Relaxed structures: P-3m1 TiSe2(0001) on Fm-3m HfB12(111)

9 cells of TiSe2(0001) on 4 of HfB12(111), with [2-1-10] along [10-1]; the film is strained by −2.1% and −2.1% in the plane and +1.9% along its normal. The learned potential PET-MAD placed the film on the substrate, for up to three pairs of terminations. DFT then relaxed up to 6 Å on each side of the interface, with the rest of the substrate held and the rest of the film rigid, and the same atoms of each slab alone.

The interface (144 B, 12 Hf, 36 Se and 18 Ti atoms), relaxed in r2SCAN+rVV10:
210
Lattice="10.4137 0 0 -5.2068 9.0185 0 0 0 35.84" pbc="T T F"
B 0.519 1.277 6.606
B 5.726 1.277 6.606
B -1.231 4.288 6.595
B 3.976 4.288 6.595
B -2.084 5.786 6.606
B 3.122 5.786 6.606
B -3.834 8.797 6.595
B 1.373 8.797 6.595
B 4.021 1.313 6.895
B 9.228 1.313 6.895
B 3.189 2.789 6.92
B 8.396 2.789 6.92
B 1.418 5.822 6.895
B 6.625 5.822 6.895
B 0.586 7.298 6.92
B 5.793 7.298 6.92
B 1.444 2.669 6.981
B 6.651 2.669 6.981
B 0.443 4.391 6.959
B 5.65 4.391 6.959
B -1.16 7.178 6.981
B 4.047 7.178 6.981
B -2.161 8.9 6.959
B 3.046 8.9 6.959
B 0.035 1.965 8.223
B 5.242 1.965 8.223
B -0.87 3.58 8.228
B 4.337 3.58 8.228
B -2.569 6.474 8.223
B 2.638 6.474 8.223
B -3.473 8.089 8.228
B 1.734 8.089 8.228
B 0.853 3.489 8.363
B 6.06 3.489 8.363
B -1.751 7.998 8.363
B 3.456 7.998 8.363
Hf 2.595 1.493 9.124
Hf 7.802 1.493 9.124
Hf -0.009 6.002 9.124
Hf 5.198 6.002 9.124
B 0 1.025 9.641
B 5.207 1.025 9.641
B -1.711 4.015 9.643
B 3.496 4.015 9.643
B -2.603 5.534 9.641
B 2.604 5.534 9.641
B -4.315 8.524 9.643
B 0.892 8.524 9.643
B 1.728 3.997 9.681
B 6.935 3.997 9.681
B -0.875 8.507 9.681
B 4.332 8.507 9.681
B 1.768 0 11.107
B 3.439 0 11.107
B 6.975 0 11.107
B 8.646 0 11.107
B -0.884 1.531 11.107
B 0.884 1.531 11.107
B 4.323 1.531 11.107
B 6.091 1.531 11.107
B -1.719 2.978 11.107
B 1.719 2.978 11.107
B 3.487 2.978 11.107
B 6.926 2.978 11.107
B -0.835 4.509 11.107
B 0.835 4.509 11.107
B 4.372 4.509 11.107
B 6.042 4.509 11.107
B -3.488 6.04 11.107
B -1.719 6.04 11.107
B 1.719 6.04 11.107
B 3.487 6.04 11.107
B -4.323 7.487 11.107
B -0.884 7.487 11.107
B 0.884 7.487 11.107
B 4.323 7.487 11.107
B 0.884 0.51 12.55
B 4.323 0.51 12.55
B 6.091 0.51 12.55
B 9.53 0.51 12.55
B 2.603 3.488 12.55
B 7.81 3.488 12.55
B -1.719 5.02 12.55
B 1.719 5.02 12.55
B 3.487 5.02 12.55
B 6.926 5.02 12.55
B 0 7.998 12.55
B 5.207 7.998 12.55
Hf 0 3.006 13.232
Hf 5.207 3.006 13.232
Hf -2.603 7.515 13.232
Hf 2.603 7.515 13.232
B 1.723 0.982 13.885
B 3.485 0.964 13.889
B 6.943 0.985 13.901
B 8.705 1.009 13.884
B 2.587 2.514 13.89
B 7.832 2.531 13.923
B 0.886 5.501 13.944
B 4.322 5.513 13.912
B 6.109 5.516 13.919
B 5.225 7.026 13.896
B -0.892 5.503 13.964
B -0.005 7.032 13.952
B -0.852 1.51 15.337
B 0.833 1.499 15.313
B 4.386 1.499 15.284
B 6.071 1.505 15.345
B 3.489 3.04 15.295
B 4.329 4.487 15.34
B 4.315 7.529 15.315
B -3.494 8.975 15.298
B 1.715 8.985 15.339
B 3.478 8.995 15.291
B 1.716 3.044 15.351
B 6.923 3.046 15.356
B -1.721 3.058 15.4
B -0.89 4.495 15.447
B 0.864 4.493 15.415
B 6.087 4.485 15.354
B -3.436 6.007 15.409
B 1.748 6.002 15.429
B 3.426 5.993 15.372
B -4.336 7.53 15.351
B -0.87 7.531 15.447
B 0.882 7.532 15.412
B -1.706 8.991 15.365
B -1.768 6.015 15.456
B 2.535 0.48 16.736
B 7.818 0.564 16.733
B 3.412 1.945 16.681
B 1.697 2.001 16.74
B 8.725 2.037 16.839
B 6.95 2.065 16.826
B 5.224 5.007 16.831
B 4.357 6.511 16.782
B 0.846 6.533 16.943
B 6.097 6.555 16.855
B -0.015 4.968 16.98
B -0.946 6.539 16.992
Hf 2.678 4.409 17.245
Hf 5.17 9.007 17.216
Hf 5.278 0.079 17.265
Hf 7.718 4.435 17.323
B 4.407 2.542 17.747
B 3.482 7.193 17.942
B 2.669 8.565 17.98
B 6.008 2.512 18.134
B 5.136 3.959 18.137
B -0.764 2.327 18.217
B 0.983 2.348 18.177
B -3.618 7.226 18.235
B 1.809 7.163 18.18
B -2.748 8.72 18.183
B 0.135 3.863 18.313
B -1.827 7.235 18.312
Se 2.087 1.233 19.683
Se 5.649 1.251 19.91
Se 3.902 4.296 19.917
Se 9.064 1.373 20.009
Se 5.721 7.185 20.046
Se 7.454 4.317 20.16
Se 0.351 4.295 20.292
Se -1.328 7.204 20.288
Se 1.983 7.153 20.267
Ti 3.936 2.282 21.529
Ti 3.881 8.251 21.627
Ti 7.304 2.289 21.671
Ti 5.636 5.193 21.692
Ti 0.28 2.266 21.803
Ti 2.136 5.209 21.844
Ti -3.102 8.144 21.828
Ti 0.376 8.26 21.85
Ti -1.404 5.21 21.904
Se 0.348 0.213 23.204
Se 3.805 0.31 23.183
Se 7.388 0.252 23.177
Se 2.153 3.14 23.177
Se 5.553 3.21 23.173
Se 3.902 6.284 23.184
Se -1.387 3.188 23.347
Se 0.423 6.257 23.347
Se -3.142 6.239 23.357
Se 2.128 1.23 26.276
Se 5.599 1.23 26.276
Se 9.07 1.23 26.276
Se 0.392 4.237 26.276
Se 3.863 4.237 26.276
Se 7.335 4.237 26.276
Se -1.344 7.243 26.276
Se 2.128 7.243 26.276
Se 5.599 7.243 26.276
Ti 0.387 2.22 27.823
Ti 3.859 2.22 27.823
Ti 7.33 2.22 27.823
Ti -1.348 5.226 27.823
Ti 2.123 5.226 27.823
Ti 5.594 5.226 27.823
Ti -3.084 8.232 27.823
Ti 0.387 8.232 27.823
Ti 3.859 8.232 27.823
Se 0.393 0.226 29.371
Se 3.864 0.226 29.371
Se 7.336 0.226 29.371
Se -1.343 3.232 29.371
Se 2.129 3.232 29.371
Se 5.6 3.232 29.371
Se -3.078 6.239 29.371
Se 0.393 6.239 29.371
Se 3.864 6.239 29.371

The strained slab of P-3m1 TiSe2(0001) alone (36 Se and 18 Ti atoms), relaxed in r2SCAN+rVV10:
54
Lattice="10.4137 0 0 -5.2068 9.0185 0 0 0 22.4" pbc="T T F"
Se 2.269 1.336 6.585
Se 5.741 1.336 6.585
Se 9.212 1.336 6.585
Se 0.534 4.342 6.585
Se 4.005 4.342 6.585
Se 7.476 4.342 6.585
Se -1.202 7.348 6.585
Se 2.269 7.348 6.585
Se 5.741 7.348 6.585
Ti 0.541 2.335 8.139
Ti 4.013 2.335 8.139
Ti 7.484 2.334 8.139
Ti -1.195 5.34 8.139
Ti 2.277 5.341 8.139
Ti 5.748 5.341 8.14
Ti -2.93 8.347 8.14
Ti 0.54 8.346 8.14
Ti 4.012 8.347 8.14
Se 0.54 0.33 9.684
Se 4.012 0.33 9.684
Se 7.483 0.33 9.684
Se -1.195 3.336 9.684
Se 2.276 3.336 9.684
Se 5.747 3.336 9.684
Se -2.931 6.342 9.684
Se 0.54 6.343 9.684
Se 4.012 6.342 9.684
Se 2.279 1.335 12.671
Se 5.75 1.335 12.671
Se 9.221 1.335 12.671
Se 0.543 4.341 12.671
Se 4.014 4.341 12.671
Se 7.485 4.341 12.671
Se -1.193 7.348 12.671
Se 2.279 7.348 12.671
Se 5.75 7.348 12.671
Ti 0.538 2.324 14.219
Ti 4.01 2.324 14.219
Ti 7.481 2.324 14.219
Ti -1.197 5.33 14.219
Ti 2.274 5.33 14.219
Ti 5.745 5.33 14.219
Ti -2.933 8.337 14.219
Ti 0.538 8.337 14.219
Ti 4.01 8.337 14.219
Se 0.544 0.331 15.767
Se 4.015 0.331 15.767
Se 7.487 0.331 15.767
Se -1.192 3.337 15.767
Se 2.28 3.337 15.767
Se 5.751 3.337 15.767
Se -2.927 6.343 15.767
Se 0.544 6.343 15.767
Se 4.015 6.343 15.767

The interface (144 B, 12 Hf, 36 Se and 18 Ti atoms), relaxed in r2SCAN+rVV10:
210
Lattice="10.4137 0 0 -5.2068 9.0185 0 0 0 35.84" pbc="T T F"
B 2.607 0.581 6.556
B 7.814 0.581 6.556
B 1.802 1.966 6.558
B 3.405 1.969 6.556
B 7.009 1.966 6.558
B 8.612 1.969 6.556
B 0.004 5.09 6.556
B 5.211 5.09 6.556
B -0.801 6.475 6.558
B 0.801 6.478 6.556
B 4.406 6.475 6.558
B 6.008 6.478 6.556
Hf 5.2 0.007 7.444
Hf 10.407 0.007 7.444
Hf 2.597 4.516 7.444
Hf 7.804 4.516 7.444
B -0.868 2.506 7.808
B 0.868 2.508 7.806
B 4.339 2.506 7.808
B 6.075 2.508 7.806
B 0.001 4.012 7.807
B 5.208 4.012 7.807
B -3.472 7.016 7.808
B -1.735 7.017 7.806
B 1.735 7.016 7.808
B 3.471 7.017 7.806
B -2.602 8.521 7.807
B 2.605 8.521 7.807
B 1.719 0.025 9.273
B 3.486 0.025 9.275
B 6.925 0.025 9.273
B 8.693 0.025 9.275
B 0.879 1.478 9.272
B 4.325 1.479 9.274
B 6.086 1.478 9.272
B 9.532 1.479 9.274
B 1.763 3.007 9.274
B 3.441 3.008 9.275
B 6.97 3.007 9.274
B 8.648 3.008 9.275
B -0.885 4.534 9.273
B 0.883 4.534 9.275
B 4.322 4.534 9.273
B 6.09 4.534 9.275
B -1.724 5.987 9.272
B 1.722 5.988 9.274
B 3.482 5.987 9.272
B 6.929 5.988 9.274
B -0.84 7.517 9.274
B 0.838 7.517 9.275
B 4.367 7.517 9.274
B 6.045 7.517 9.275
B 0.001 1.986 10.72
B 5.207 1.986 10.72
B -0.883 3.517 10.721
B 0.884 3.517 10.722
B 4.324 3.517 10.721
B 6.091 3.517 10.722
B -2.603 6.496 10.72
B 2.604 6.496 10.72
B -3.487 8.026 10.721
B -1.72 8.026 10.722
B 1.72 8.026 10.721
B 3.487 8.026 10.722
Hf 2.603 1.503 11.397
Hf 7.81 1.503 11.397
Hf 0 6.012 11.397
Hf 5.207 6.012 11.397
B 0 1.021 12.079
B 5.207 1.021 12.079
B -1.719 3.999 12.079
B 1.719 3.999 12.079
B 3.487 3.999 12.079
B 6.926 3.999 12.079
B -2.603 5.53 12.079
B 2.603 5.53 12.079
B -4.323 8.508 12.079
B -0.884 8.508 12.079
B 0.884 8.508 12.079
B 4.323 8.508 12.079
B 1.768 0 13.523
B 3.439 0 13.523
B 6.975 0 13.523
B 8.646 0 13.523
B -0.884 1.531 13.523
B 0.884 1.531 13.523
B 4.323 1.531 13.523
B 6.091 1.531 13.523
B -1.719 2.978 13.523
B 1.719 2.978 13.523
B 3.487 2.978 13.523
B 6.926 2.978 13.523
B -0.835 4.509 13.523
B 0.835 4.509 13.523
B 4.372 4.509 13.523
B 6.042 4.509 13.523
B -3.488 6.04 13.523
B -1.719 6.04 13.523
B 1.719 6.04 13.523
B 3.487 6.04 13.523
B -4.323 7.487 13.523
B -0.884 7.487 13.523
B 0.884 7.487 13.523
B 4.323 7.487 13.523
B 2.585 3.49 14.931
B 1.766 5.035 14.934
B 3.533 4.966 14.946
B 0.837 0.445 14.976
B 9.438 0.456 14.986
B 4.283 0.571 15.043
B 6.038 0.621 14.974
B 7.917 3.503 14.999
B 7.008 5.119 15.015
B 5.062 7.947 15.036
B -0.016 8.056 14.962
B -1.628 5.028 15.073
Hf 0.149 3.013 15.521
Hf 5.064 2.98 15.49
Hf 2.475 7.407 15.492
Hf -2.468 7.579 15.629
B 1.739 0.98 16.302
B 8.144 2.437 16.344
B 2.53 2.531 16.294
B 4.497 5.291 16.325
B 0.95 5.549 16.29
B 0.011 7.018 16.287
B 8.43 0.712 16.351
B 6.802 1.314 16.352
B 6.151 5.856 16.356
B 3.52 1.167 16.529
B 4.773 6.976 16.517
B -0.724 5.385 16.583
B 6.795 2.879 17.414
B 5.967 4.426 17.409
B 9.449 1.636 17.459
B 1.882 8.987 17.484
B 0.723 4.492 17.609
B 3.551 6.052 17.553
B -4.252 7.369 17.578
B 0.74 1.553 17.673
B 3.495 2.824 17.68
B 1.57 3.007 17.701
B 4.274 4.313 17.705
B 1.871 6.046 17.722
B -0.932 7.394 17.685
B 1.028 7.496 17.653
B -3.475 8.882 17.651
B -1.806 8.847 17.818
B 8.76 0.062 17.932
B 6.057 1.388 17.914
B 8.52 3.014 17.942
B 6.936 5.914 17.883
B -1.81 5.975 18.019
B 4.349 1.32 18.212
B 4.396 7.601 18.207
B -0.976 4.439 18.267
Se 4.399 7.39 20.411
Se 0.852 1.403 20.49
Se 4.289 1.391 20.46
Se 7.821 1.428 20.53
Se 2.603 4.428 20.483
Se 6.12 4.419 20.517
Se -0.841 4.489 20.472
Se 0.867 7.471 20.519
Se -2.59 7.429 20.567
Ti 2.561 2.43 22.015
Ti 4.352 5.378 22.016
Ti 0.907 5.456 22.035
Ti 2.555 8.444 22.048
Ti -0.847 2.368 22.06
Ti 6.11 2.466 22.055
Ti -2.596 5.46 22.109
Ti -4.305 8.422 22.067
Ti -0.876 8.429 22.093
Se 2.624 0.44 23.605
Se 6.086 0.42 23.599
Se 9.562 0.4 23.584
Se 0.872 3.442 23.581
Se 4.343 3.403 23.57
Se 7.834 3.415 23.601
Se -0.839 6.403 23.622
Se 2.657 6.435 23.568
Se 6.055 6.438 23.608
Se 0.89 1.415 26.638
Se 4.361 1.415 26.638
Se 7.832 1.415 26.638
Se -0.846 4.421 26.638
Se 2.626 4.421 26.638
Se 6.097 4.421 26.638
Se -2.581 7.427 26.638
Se 0.89 7.427 26.638
Se 4.361 7.427 26.638
Ti -0.85 2.404 28.186
Ti 2.621 2.404 28.186
Ti 6.092 2.404 28.186
Ti -2.586 5.41 28.186
Ti 0.885 5.41 28.186
Ti 4.356 5.41 28.186
Ti -4.322 8.416 28.186
Ti -0.85 8.416 28.186
Ti 2.621 8.416 28.186
Se 2.627 0.41 29.733
Se 6.098 0.41 29.733
Se 9.569 0.41 29.733
Se 0.891 3.417 29.733
Se 4.362 3.417 29.733
Se 7.833 3.417 29.733
Se -0.845 6.423 29.733
Se 2.627 6.423 29.733
Se 6.098 6.423 29.733
